Relaxed surfaces of GaIrO4 (Cmmm)

Miller indices refer to the conventional cell with roughly a = 6.3 Å, b = 6.4 Å, c = 3.1 Å. A slab's termination, or an adsorbate's site, needn't be the most stable one. Unless it was free, the lattice is the bulk crystal's, which may come from another functional.

A (010) slab (8 Ga, 8 Ir and 32 O atoms), relaxed in r2SCAN:
48
Lattice="6.1571 0 0 0 6.3148 0 0 0 26.3775" pbc="T T F"
O 0 0 7.108
O 3.079 0 7.108
Ir 1.539 0 8.272
Ir 4.618 0 8.272
O 1.539 1.966 8.261
O 4.618 1.966 8.261
O 1.539 4.349 8.261
O 4.618 4.349 8.261
Ga 0 3.157 8.521
Ga 3.079 3.157 8.521
O 0 0 9.52
O 3.079 0 9.52
O 0 3.157 10.413
O 3.079 3.157 10.413
Ga 0 0 11.517
Ga 3.079 0 11.517
O 1.539 1.234 11.57
O 4.618 1.234 11.57
Ir 1.539 3.157 11.641
Ir 4.618 3.157 11.641
O 1.539 5.081 11.57
O 4.618 5.081 11.57
O 0 3.157 12.854
O 3.079 3.157 12.854
O 0 0 13.524
O 3.079 0 13.524
Ir 1.539 0 14.737
Ir 4.618 0 14.737
O 1.539 1.924 14.808
O 4.618 1.924 14.808
O 1.539 4.391 14.808
O 4.618 4.391 14.808
Ga 0 3.157 14.861
Ga 3.079 3.157 14.861
O 0 0 15.965
O 3.079 0 15.965
O 0 3.157 16.857
O 3.079 3.157 16.857
Ga 0 0 17.857
Ga 3.079 0 17.857
O 1.539 1.191 18.117
O 4.618 1.191 18.117
Ir 1.539 3.157 18.106
Ir 4.618 3.157 18.106
O 1.539 5.123 18.117
O 4.618 5.123 18.117
O 0 3.157 19.27
O 3.079 3.157 19.27

A (111) slab (10 Ga, 10 Ir and 40 O atoms), relaxed in r2SCAN:
60
Lattice="4.4986 0 0 0.1331 10.9015 0 0 0 26.0537" pbc="T T F"
O 0.769 0.113 7.224
O 1.301 2.866 7.171
O 0.836 5.564 7.225
O 1.367 8.317 7.171
Ir 2.046 4.365 7.949
Ir 2.112 9.816 7.949
Ga 0.052 1.687 8.095
Ga 0.119 7.138 8.095
O 3.026 0.577 8.672
O 3.54 3.297 8.673
O 3.093 6.028 8.672
O 3.606 8.748 8.673
O 1.414 4.623 9.734
O 1.481 10.074 9.734
O 0.836 1.887 9.79
O 0.903 7.338 9.79
Ir 2.238 0.742 10.485
Ga 4.437 3.464 10.485
Ir 2.305 6.193 10.485
Ga 4.504 8.915 10.485
O 3.659 5.074 11.238
O 3.726 10.525 11.238
O 3.068 2.327 11.27
O 3.134 7.778 11.27
O 1.372 0.893 12.255
O 0.851 3.611 12.253
O 1.438 6.344 12.255
O 0.918 9.062 12.253
Ir 2.216 2.491 13.027
Ga 4.499 5.216 13.027
Ir 2.283 7.942 13.027
Ga 4.565 10.667 13.027
O 3.581 1.371 13.801
O 3.06 4.089 13.799
O 3.647 6.821 13.801
O 3.127 9.54 13.799
O 1.364 2.655 14.784
O 0.839 5.358 14.815
O 1.431 8.106 14.784
O 0.906 10.809 14.815
Ga 4.493 1.518 15.569
Ir 2.194 4.239 15.569
Ga 4.56 6.969 15.569
Ir 2.26 9.69 15.569
O 3.018 0.359 16.319
O 3.596 3.094 16.264
O 3.084 5.809 16.32
O 3.662 8.545 16.264
O 0.892 1.685 17.38
O 1.406 4.405 17.382
O 0.959 7.136 17.38
O 1.473 9.856 17.382
Ga 4.38 3.295 17.959
Ga 4.446 8.745 17.959
Ir 2.386 0.616 18.105
Ir 2.453 6.067 18.105
O 3.663 4.869 18.829
O 3.729 10.32 18.829
O 3.131 2.116 18.883
O 3.198 7.566 18.883

A (130) slab (12 Ga, 12 Ir and 48 O atoms, net moment 1.1 μB), relaxed in r2SCAN with the first 30 atoms held:
72
Lattice="6.1571 0 0 0 9.9995 0 0 0 26.7535" pbc="T T F"
O 0 8.671 11.207
O 3.079 8.671 11.207
Ga 0 2.054 11.353
Ga 3.079 2.054 11.353
O 0 5.436 11.499
O 3.079 5.436 11.499
O 1.539 0.883 11.749
O 4.618 0.883 11.749
Ir 1.539 9.062 12.365
Ir 4.618 9.062 12.365
O 1.539 7.242 12.981
O 4.618 7.242 12.981
O 0 2.689 13.231
O 3.079 2.689 13.231
Ga 0 6.072 13.377
Ga 3.079 6.072 13.377
O 0 9.454 13.523
O 3.079 9.454 13.523
O 1.539 4.901 13.773
O 4.618 4.901 13.773
Ir 1.539 3.081 14.389
Ir 4.618 3.081 14.389
O 1.539 1.26 15.004
O 4.618 1.26 15.004
O 0 6.707 15.255
O 3.079 6.707 15.255
Ga 0 0.09 15.4
Ga 3.079 0.09 15.4
O 0 3.472 15.546
O 3.079 3.472 15.546
O 0.01 0.343 6.816
O 3.069 0.343 6.816
O 1.539 2.739 7.301
O 4.618 2.735 7.32
Ir 1.539 0.725 7.914
Ir 4.618 0.744 7.925
Ga 0.006 3.153 8.212
Ga 3.072 3.153 8.212
O 1.539 8.977 8.718
O 4.618 9.02 8.749
O 0.009 1.446 9.123
O 3.07 1.446 9.123
O 3.081 4.724 9.083
O 6.155 4.724 9.083
Ga 0.004 8.013 9.45
Ga 3.075 8.013 9.45
O 1.539 6.844 9.637
O 4.618 6.853 9.621
Ir 1.539 5.057 10.35
Ir 4.618 5.062 10.351
O 1.539 3.146 10.796
O 4.618 3.15 10.793
O 4.618 8.943 15.809
O 1.539 8.951 15.805
Ir 4.618 7.113 16.433
Ir 1.539 7.118 16.455
O 1.539 5.276 17.148
O 4.618 5.289 17.136
O -0.001 0.879 17.274
O 3.079 0.879 17.274
Ga 0.001 4.051 17.356
Ga 3.078 4.051 17.356
O 0.015 7.487 17.541
O 3.063 7.487 17.541
O 1.539 3.01 17.941
O 4.618 3.024 17.948
Ir 1.539 1.068 18.524
Ir 4.618 1.07 18.524
O 1.539 9.416 19.013
O 4.618 9.418 19.018
O 0.002 1.633 19.567
O 3.076 1.633 19.567

A (201) slab (10 Ga, 10 Ir and 40 O atoms), relaxed in r2SCAN with the first 22 atoms held:
60
Lattice="6.4089 0 0 0 8.8197 0 0 0 25.8202" pbc="T T F"
O 0 0.19 11.568
O 3.204 4.6 11.568
Ga 0 2.149 11.808
O 1.982 2.149 11.808
O 4.427 2.149 11.808
O 1.222 6.559 11.808
Ga 3.204 6.559 11.808
O 5.187 6.559 11.808
O 0 4.108 12.048
O 3.204 8.518 12.048
Ir 3.204 3.224 12.91
Ir 0 7.634 12.91
O 0 2.339 13.773
O 3.204 6.749 13.773
Ga 0 4.298 14.012
O 1.982 4.298 14.012
O 4.427 4.298 14.012
O 1.222 8.708 14.012
Ga 3.204 8.708 14.012
O 5.187 8.708 14.012
O 3.204 1.848 14.252
O 0 6.258 14.252
O 3.204 0.332 7.049
O 0 4.741 7.049
O 1.413 2.536 7.38
O 4.996 2.536 7.38
O 1.791 6.946 7.38
O 4.618 6.946 7.38
Ga 3.204 2.014 7.673
Ga 0 6.424 7.673
Ir 0 3.343 8.312
Ir 3.204 7.753 8.312
O 3.204 2.575 9.424
O 0 6.985 9.424
O 1.972 0.031 9.474
O 4.437 0.031 9.474
O 1.233 4.441 9.474
O 5.176 4.441 9.474
Ga 0 0.047 9.737
Ga 3.204 4.457 9.737
O 0 1.97 9.763
O 3.204 6.379 9.763
Ir 3.204 1.063 10.703
Ir 0 5.473 10.703
Ir 0 0.93 15.163
Ir 3.204 5.34 15.163
O 3.204 0.22 16.031
Ga 3.204 2.215 16.046
O 0 4.63 16.031
Ga 0 6.624 16.046
O 1.225 2.027 16.347
O 5.184 2.027 16.347
O 1.98 6.437 16.347
O 4.429 6.437 16.347
O 3.204 3.989 16.527
O 0 8.399 16.527
Ir 0 3.214 17.289
Ir 3.204 7.624 17.289
O 0 3.576 18.925
O 3.204 7.986 18.925

A (110) slab (6 Ga, 6 Ir and 24 O atoms), relaxed in r2SCAN:
36
Lattice="4.4986 0 0 0 6.1571 0 0 0 27.8144" pbc="T T F"
O 1.077 1.482 7.874
O 1.077 4.676 7.874
Ga 0.317 3.079 8.097
O 3.086 3.079 8.469
O 3.18 0.001 8.626
Ir 2.246 1.477 9.37
Ir 2.246 4.682 9.37
O 1.164 3.079 10.053
O 1.327 0.001 10.237
O 3.512 1.563 10.823
O 3.511 4.595 10.823
Ga 4.427 0 11.663
Ga 4.439 3.079 11.653
O 0.835 1.547 12.495
O 0.835 4.611 12.495
O 3.045 0 13.074
O 3.052 3.079 13.091
Ir 2.15 1.539 13.907
Ir 2.15 4.618 13.907
O 1.247 0 14.723
O 1.254 3.078 14.741
O 3.464 1.532 15.319
O 3.464 4.624 15.319
Ga 4.359 -0.001 16.161
Ga 4.371 3.078 16.151
O 0.787 1.515 16.992
O 0.788 4.641 16.992
O 2.972 3.078 17.578
O 3.135 -0.001 17.761
Ir 2.053 1.602 18.444
Ir 2.053 4.554 18.445
O 1.119 3.078 19.189
O 1.213 6.156 19.346
Ga 3.982 -0.001 19.718
O 3.222 1.597 19.94
O 3.222 4.559 19.941

A (221) slab (6 Ga, 6 Ir and 24 O atoms, net moment 0.3 μB), relaxed in r2SCAN with the first 15 atoms held:
36
Lattice="4.4986 0 0 0.0665 7.6252 0 0 0 25.6111" pbc="T T F"
O 0.867 0.724 10.792
Ga 4.499 2.486 10.989
O 3.631 4.248 11.187
O 1.412 5.792 11.682
Ir 2.283 7.541 11.898
O 3.087 1.665 12.113
O 0.867 3.21 12.608
Ga 4.499 4.972 12.806
O 3.631 6.734 13.003
O 1.346 0.653 13.498
Ir 2.216 2.402 13.714
O 3.087 4.151 13.929
O 0.867 5.695 14.424
Ga 4.499 7.458 14.622
O 3.565 1.595 14.819
O 1.022 3.222 6.97
O 1.369 0.674 8.01
Ga 0.243 4.382 8.095
Ir 2.123 2.299 8.232
O 2.989 4.247 8.368
O 0.867 5.905 8.869
O 3.597 1.692 9.334
Ga 0.139 7.615 9.3
O 1.194 3.363 9.652
Ir 2.267 5.053 10.075
O 3.154 6.807 10.261
O 1.358 3.179 15.359
Ir 2.273 4.955 15.597
O 3.113 6.704 15.807
O 0.908 0.665 16.19
Ga 4.345 2.404 16.265
O 3.559 4.057 16.631
O 1.428 5.724 17.082
O 3.235 1.317 17.499
Ir 2.162 7.529 17.468
O 1.516 7.365 19.032

A (100) slab (8 Ga, 8 Ir and 32 O atoms), relaxed in r2SCAN:
48
Lattice="6.1571 0 0 0 6.4089 0 0 0 27.6358" pbc="T T F"
O 1.539 0 7.071
O 4.618 0 7.071
Ir 1.539 0 8.83
Ir 4.618 0 8.83
O 0 1.363 8.88
O 3.079 1.363 8.88
O 0 5.045 8.88
O 3.079 5.045 8.88
Ga 0 3.204 9.435
Ga 3.079 3.204 9.435
O 1.539 3.204 10.383
O 4.618 3.204 10.383
O 1.539 0 10.857
O 4.618 0 10.857
Ga 0 0 12.031
Ga 3.079 0 12.031
O 0 1.979 12.309
O 3.079 1.979 12.309
O 0 4.43 12.309
O 3.079 4.43 12.309
Ir 1.539 3.204 12.409
Ir 4.618 3.204 12.409
O 1.539 0 13.358
O 4.618 0 13.358
O 1.539 3.204 14.278
O 4.618 3.204 14.278
Ir 1.539 0 15.227
Ir 4.618 0 15.227
O 0 1.225 15.327
O 3.079 1.225 15.327
O 0 5.184 15.327
O 3.079 5.184 15.327
Ga 0 3.204 15.605
Ga 3.079 3.204 15.605
O 1.539 3.204 16.779
O 4.618 3.204 16.779
O 1.539 0 17.253
O 4.618 0 17.253
Ga 0 0 18.201
Ga 3.079 0 18.201
O 0 1.841 18.756
O 3.079 1.841 18.756
Ir 1.539 3.204 18.806
Ir 4.618 3.204 18.805
O 0 4.568 18.756
O 3.079 4.568 18.756
O 1.539 3.204 20.565
O 4.618 3.204 20.565

A (310) slab (12 Ga, 12 Ir and 48 O atoms), relaxed in r2SCAN with the first 26 atoms held:
72
Lattice="6.1571 0 0 0 10.1186 0 0 0 27.9708" pbc="T T F"
Ga 0 0 11.986
Ga 3.079 0 11.986
O 0 1.883 12.604
O 3.079 1.883 12.604
O 1.539 6.474 12.812
O 4.618 6.474 12.812
Ir 1.539 3.044 12.986
Ir 4.618 3.044 12.986
O 1.539 9.733 13.159
O 4.618 9.733 13.159
O 0 4.206 13.367
O 3.079 4.206 13.367
Ga 0 6.089 13.985
Ga 3.079 6.089 13.985
O 0 7.972 14.604
O 3.079 7.972 14.604
O 1.539 2.445 14.811
O 4.618 2.445 14.811
Ir 1.539 9.133 14.985
Ir 4.618 9.133 14.985
O 1.539 5.703 15.159
O 4.618 5.703 15.159
O 0 0.176 15.367
O 3.079 0.176 15.367
Ga 0 2.059 15.985
Ga 3.079 2.059 15.985
O 1.539 2.071 6.982
O 4.618 2.071 6.982
O 0 0.214 8.21
O 3.079 0.214 8.21
Ir 1.539 1.445 8.621
Ir 4.618 1.445 8.621
O 0 2.648 9.081
O 3.079 2.648 9.081
O 1.539 7.886 9.132
O 4.618 7.886 9.132
Ga 0 8.925 9.368
Ga 3.079 8.925 9.368
Ga 0 4.01 10.282
Ga 3.079 4.01 10.282
O 0 5.839 10.371
O 3.079 5.839 10.371
O 1.539 0.303 10.54
O 4.618 0.303 10.54
Ir 1.539 6.985 10.951
Ir 4.618 6.985 10.951
O 1.539 3.646 11.121
O 4.618 3.646 11.121
O 0 8.255 11.261
O 3.079 8.255 11.261
O 0 3.933 16.58
O 3.079 3.933 16.58
O 1.539 8.48 16.817
O 4.618 8.48 16.817
Ir 1.539 5.089 17.063
Ir 4.618 5.089 17.063
O 1.539 1.536 17.174
O 4.618 1.536 17.174
O 0 6.34 17.509
O 3.079 6.34 17.509
Ga 0 8.182 17.69
Ga 3.079 8.182 17.69
O 0 9.773 18.638
O 3.079 9.773 18.638
O 1.539 4.56 18.729
O 4.618 4.56 18.729
Ir 1.539 0.926 19.054
Ir 4.618 0.926 19.054
O 0 2.095 19.277
O 3.079 2.095 19.277
O 1.539 0.336 20.685
O 4.618 0.336 20.685

A (310) slab (12 Ga, 12 Ir and 48 O atoms), relaxed in r2SCAN:
72
Lattice="6.1571 0 0 0 10.1186 0 0 0 26.319" pbc="T T F"
O 3.207 2.955 7.113
O 6.029 2.955 7.113
O 1.539 7.811 7.303
O 4.618 7.777 7.296
Ir 4.618 1.848 7.474
O 0.01 5.935 8.493
O 3.069 5.935 8.493
O 4.618 0.468 8.567
Ga 0.007 4.094 8.587
Ga 3.072 4.094 8.587
Ir 1.539 7.175 8.928
Ir 4.618 7.165 8.932
O 1.539 0.445 9.082
O 1.539 3.664 9.451
O 4.618 3.818 9.542
O 3.088 8.267 9.5
O 6.148 8.267 9.5
Ga 0.11 0.009 10.16
Ga 2.969 0.009 10.16
O 1.539 6.437 10.787
O 4.618 6.443 10.802
O 3.098 1.899 10.858
O 6.138 1.899 10.858
O 4.618 9.808 11.176
Ir 1.539 2.998 11.356
Ir 4.618 3.018 11.369
O 1.539 9.725 11.462
O 0.013 4.187 11.69
O 3.066 4.187 11.69
Ga 0.003 6.168 11.955
Ga 3.076 6.168 11.955
O 3.08 7.989 12.719
O 6.156 7.989 12.719
O 4.618 2.343 13.117
O 1.539 2.36 13.111
Ir 4.618 9.165 13.071
O 1.539 5.805 13.199
O 4.618 5.787 13.204
Ir 1.539 9.101 13.244
O 0.002 0.159 13.596
O 3.077 0.159 13.596
Ga 3.081 1.98 14.361
Ga 6.154 1.98 14.361
O 3.091 3.96 14.626
O 6.145 3.96 14.626
Ir 1.539 5.13 14.946
O 4.618 8.542 14.853
Ir 4.618 5.149 14.96
O 1.539 8.458 15.138
O 1.539 1.705 15.513
O 4.618 1.711 15.529
O 0.019 6.248 15.458
O 3.06 6.248 15.458
Ga 3.188 8.139 16.156
Ga 6.048 8.139 16.156
O 1.539 4.328 16.773
O 0.009 10 16.814
O 3.069 10 16.814
O 4.618 4.483 16.864
O 4.618 7.704 17.233
Ir 1.539 0.982 17.383
Ir 4.618 0.973 17.388
Ga 3.085 4.055 17.729
Ga 6.151 4.055 17.729
O 1.539 7.684 17.745
O 3.088 2.213 17.823
O 6.148 2.213 17.823
Ir 1.539 6.302 18.839
O 4.618 0.336 19.012
O 1.539 0.367 19.018
O 0.128 5.197 19.201
O 2.951 5.197 19.201
